Relaxed structures: La2W4SiGe3C2

A uniaxial stress strained La2W4SiGe3C2 along [110]. Positive strain is tensile. Indices refer to the conventional cell of the ordered crystal (I4mm). On the tetragonal axes of the simpler crystal in which Ge and Si aren't told apart, [110] is of the type <100>. The atoms and the rest of the lattice relaxed, so that the only stress is the imposed one.

La2W4SiGe3C2 (I4mm), relaxed in HSE06:
{"group": "I4mm", "cell": {"a": 5.976, "c": 11.19}, "sites": [["C", "4b", 0, 0.5, 0.246], ["Ge", "2a", 0, 0, 0.1071], ["Ge", "2a", 0, 0, 0.3905], ["Ge", "2a", 0, 0, 0.6116], ["La", "4b", 0, 0.5, 0.0008], ["Si", "2a", 0, 0, 0.8852], ["W", "8c", 0.2489, 0.2489, 0.753]]}

La2W4SiGe3C2 (I4mm), -1.6% uniaxial strain along [110], relaxed in r2SCAN:
{"group": "Fmm2", "cell": {"a": 8.35, "b": 8.506, "c": 11.266}, "sites": [["C", "8b", 0.25, 0.25, 0.2543], ["Ge", "4a", 0, 0, 0.3883], ["Ge", "4a", 0, 0, 0.6093], ["Ge", "4a", 0, 0, 0.8932], ["La", "8b", 0.25, 0.25, 0.4992], ["Si", "4a", 0, 0, 0.1151], ["W", "8c", 0, 0.2487, 0.2465], ["W", "8d", 0.249, 0, 0.247]]}

La2W4SiGe3C2 (I4mm), -1.6% uniaxial strain along [110], relaxed in PBEsol:
{"group": "Fmm2", "cell": {"a": 8.302, "b": 8.456, "c": 11.162}, "sites": [["C", "8b", 0.25, 0.25, 0.2533], ["Ge", "4a", 0, 0, 0.3887], ["Ge", "4a", 0, 0, 0.6089], ["Ge", "4a", 0, 0, 0.8936], ["La", "8b", 0.25, 0.25, 0.4995], ["Si", "4a", 0, 0, 0.1142], ["W", "8c", 0, 0.2489, 0.247], ["W", "8d", 0.2492, 0, 0.2475]]}

La2W4SiGe3C2 (I4mm), -1.6% uniaxial strain along [110], relaxed in HSE06:
{"group": "Fmm2", "cell": {"a": 8.316, "b": 8.469, "c": 11.242}, "sites": [["C", "8b", 0.25, 0.25, 0.2558], ["Ge", "4a", 0, 0, 0.3885], ["Ge", "4a", 0, 0, 0.6088], ["Ge", "4a", 0, 0, 0.893], ["La", "8b", 0.25, 0.25, 0.4989], ["Si", "4a", 0, 0, 0.1142], ["W", "8c", 0, 0.2488, 0.2462], ["W", "8d", 0.2491, 0, 0.2468]]}

La2W4SiGe3C2 (I4mm), -0.8% uniaxial strain along [110], relaxed in r2SCAN:
{"group": "Fmm2", "cell": {"a": 8.418, "b": 8.496, "c": 11.239}, "sites": [["C", "8b", 0.25, 0.25, 0.2535], ["Ge", "4a", 0, 0, 0.3881], ["Ge", "4a", 0, 0, 0.6097], ["Ge", "4a", 0, 0, 0.8931], ["La", "8b", 0.25, 0.25, 0.4994], ["Si", "4a", 0, 0, 0.1154], ["W", "8c", 0, 0.2487, 0.2469], ["W", "8d", 0.2489, 0, 0.2471]]}

La2W4SiGe3C2 (I4mm), -0.8% uniaxial strain along [110], relaxed in PBEsol:
{"group": "Fmm2", "cell": {"a": 8.369, "b": 8.446, "c": 11.135}, "sites": [["C", "8b", 0.25, 0.25, 0.2526], ["Ge", "4a", 0, 0, 0.3886], ["Ge", "4a", 0, 0, 0.6093], ["Ge", "4a", 0, 0, 0.8934], ["La", "8b", 0.25, 0.25, 0.4996], ["Si", "4a", 0, 0, 0.1147], ["W", "8c", 0, 0.2489, 0.2473], ["W", "8d", 0.2491, 0, 0.2475]]}

La2W4SiGe3C2 (I4mm), -0.8% uniaxial strain along [110], relaxed in HSE06:
{"group": "Fmm2", "cell": {"a": 8.384, "b": 8.46, "c": 11.217}, "sites": [["C", "8b", 0.25, 0.25, 0.2549], ["Ge", "4a", 0, 0, 0.3884], ["Ge", "4a", 0, 0, 0.6092], ["Ge", "4a", 0, 0, 0.8929], ["La", "8b", 0.25, 0.25, 0.4991], ["Si", "4a", 0, 0, 0.1145], ["W", "8c", 0, 0.2488, 0.2466], ["W", "8d", 0.249, 0, 0.2469]]}

La2W4SiGe3C2 (I4mm), +0.8% uniaxial strain along [110], relaxed in r2SCAN:
{"group": "Fmm2", "cell": {"a": 8.476, "b": 8.554, "c": 11.194}, "sites": [["C", "8b", 0.25, 0.25, 0.2473], ["Ge", "4a", 0, 0, 0.1072], ["Ge", "4a", 0, 0, 0.3897], ["Ge", "4a", 0, 0, 0.6122], ["La", "8b", 0.25, 0.25, 0.0005], ["Si", "4a", 0, 0, 0.8839], ["W", "8c", 0, 0.2487, 0.7528], ["W", "8d", 0.2489, 0, 0.7527]]}

La2W4SiGe3C2 (I4mm), +0.8% uniaxial strain along [110], relaxed in PBEsol:
{"group": "Fmm2", "cell": {"a": 8.428, "b": 8.504, "c": 11.086}, "sites": [["C", "8b", 0.25, 0.25, 0.248], ["Ge", "4a", 0, 0, 0.107], ["Ge", "4a", 0, 0, 0.39], ["Ge", "4a", 0, 0, 0.6119], ["La", "8b", 0.25, 0.25, 0.0004], ["Si", "4a", 0, 0, 0.8846], ["W", "8c", 0, 0.2489, 0.7525], ["W", "8d", 0.2491, 0, 0.7524]]}

La2W4SiGe3C2 (I4mm), +0.8% uniaxial strain along [110], relaxed in HSE06:
{"group": "Fmm2", "cell": {"a": 8.442, "b": 8.519, "c": 11.17}, "sites": [["C", "8b", 0.25, 0.25, 0.2466], ["Ge", "4a", 0, 0, 0.1073], ["Ge", "4a", 0, 0, 0.3901], ["Ge", "4a", 0, 0, 0.6118], ["La", "8b", 0.25, 0.25, 0.0006], ["Si", "4a", 0, 0, 0.8848], ["W", "8c", 0, 0.2488, 0.7529], ["W", "8d", 0.2489, 0, 0.7528]]}

La2W4SiGe3C2 (I4mm), +1.6% uniaxial strain along [110], relaxed in r2SCAN:
{"group": "Fmm2", "cell": {"a": 8.466, "b": 8.622, "c": 11.173}, "sites": [["C", "8b", 0.25, 0.25, 0.2475], ["Ge", "4a", 0, 0, 0.1074], ["Ge", "4a", 0, 0, 0.3895], ["Ge", "4a", 0, 0, 0.6125], ["La", "8b", 0.25, 0.25, 0.0006], ["Si", "4a", 0, 0, 0.8837], ["W", "8c", 0, 0.2486, 0.7528], ["W", "8d", 0.2489, 0, 0.7526]]}

La2W4SiGe3C2 (I4mm), +1.6% uniaxial strain along [110], relaxed in PBEsol:
{"group": "Fmm2", "cell": {"a": 8.416, "b": 8.572, "c": 11.065}, "sites": [["C", "8b", 0.25, 0.25, 0.248], ["Ge", "4a", 0, 0, 0.1072], ["Ge", "4a", 0, 0, 0.3898], ["Ge", "4a", 0, 0, 0.6123], ["La", "8b", 0.25, 0.25, 0.0002], ["Si", "4a", 0, 0, 0.8843], ["W", "8c", 0, 0.2488, 0.7526], ["W", "8d", 0.2491, 0, 0.7524]]}

La2W4SiGe3C2 (I4mm), +1.6% uniaxial strain along [110], relaxed in HSE06:
{"group": "Fmm2", "cell": {"a": 8.433, "b": 8.586, "c": 11.15}, "sites": [["C", "8b", 0.25, 0.25, 0.247], ["Ge", "4a", 0, 0, 0.1074], ["Ge", "4a", 0, 0, 0.3898], ["Ge", "4a", 0, 0, 0.612], ["La", "8b", 0.25, 0.25, 0.0006], ["Si", "4a", 0, 0, 0.8845], ["W", "8c", 0, 0.2487, 0.7528], ["W", "8d", 0.249, 0, 0.7527]]}

La2W4SiGe3C2 (I4mm), +1.6% uniaxial strain along [110], other dimensions held, relaxed in r2SCAN:
{"group": "Fmm2", "cell": {"a": 8.486, "b": 8.622, "c": 11.215}, "sites": [["C", "8b", 0.25, 0.25, 0.2476], ["Ge", "4a", 0, 0, 0.1075], ["Ge", "4a", 0, 0, 0.3893], ["Ge", "4a", 0, 0, 0.6126], ["La", "8b", 0.25, 0.25, 0.0006], ["Si", "4a", 0, 0, 0.8834], ["W", "8c", 0, 0.2486, 0.7528], ["W", "8d", 0.2489, 0, 0.7526]]}

La2W4SiGe3C2 (I4mm), +1.6% uniaxial strain along [110], other dimensions held, relaxed in PBEsol:
{"group": "Fmm2", "cell": {"a": 8.437, "b": 8.572, "c": 11.11}, "sites": [["C", "8b", 0.25, 0.25, 0.2481], ["Ge", "4a", 0, 0, 0.1073], ["Ge", "4a", 0, 0, 0.3896], ["Ge", "4a", 0, 0, 0.6123], ["La", "8b", 0.25, 0.25, 0.0003], ["Si", "4a", 0, 0, 0.8841], ["W", "8c", 0, 0.2488, 0.7525], ["W", "8d", 0.2491, 0, 0.7524]]}

La2W4SiGe3C2 (I4mm), +1.6% uniaxial strain along [110], other dimensions held, relaxed in HSE06:
{"group": "Fmm2", "cell": {"a": 8.451, "b": 8.586, "c": 11.192}, "sites": [["C", "8b", 0.25, 0.25, 0.2469], ["Ge", "4a", 0, 0, 0.1075], ["Ge", "4a", 0, 0, 0.3897], ["Ge", "4a", 0, 0, 0.6121], ["La", "8b", 0.25, 0.25, 0.0007], ["Si", "4a", 0, 0, 0.8843], ["W", "8c", 0, 0.2487, 0.7529], ["W", "8d", 0.2489, 0, 0.7527]]}
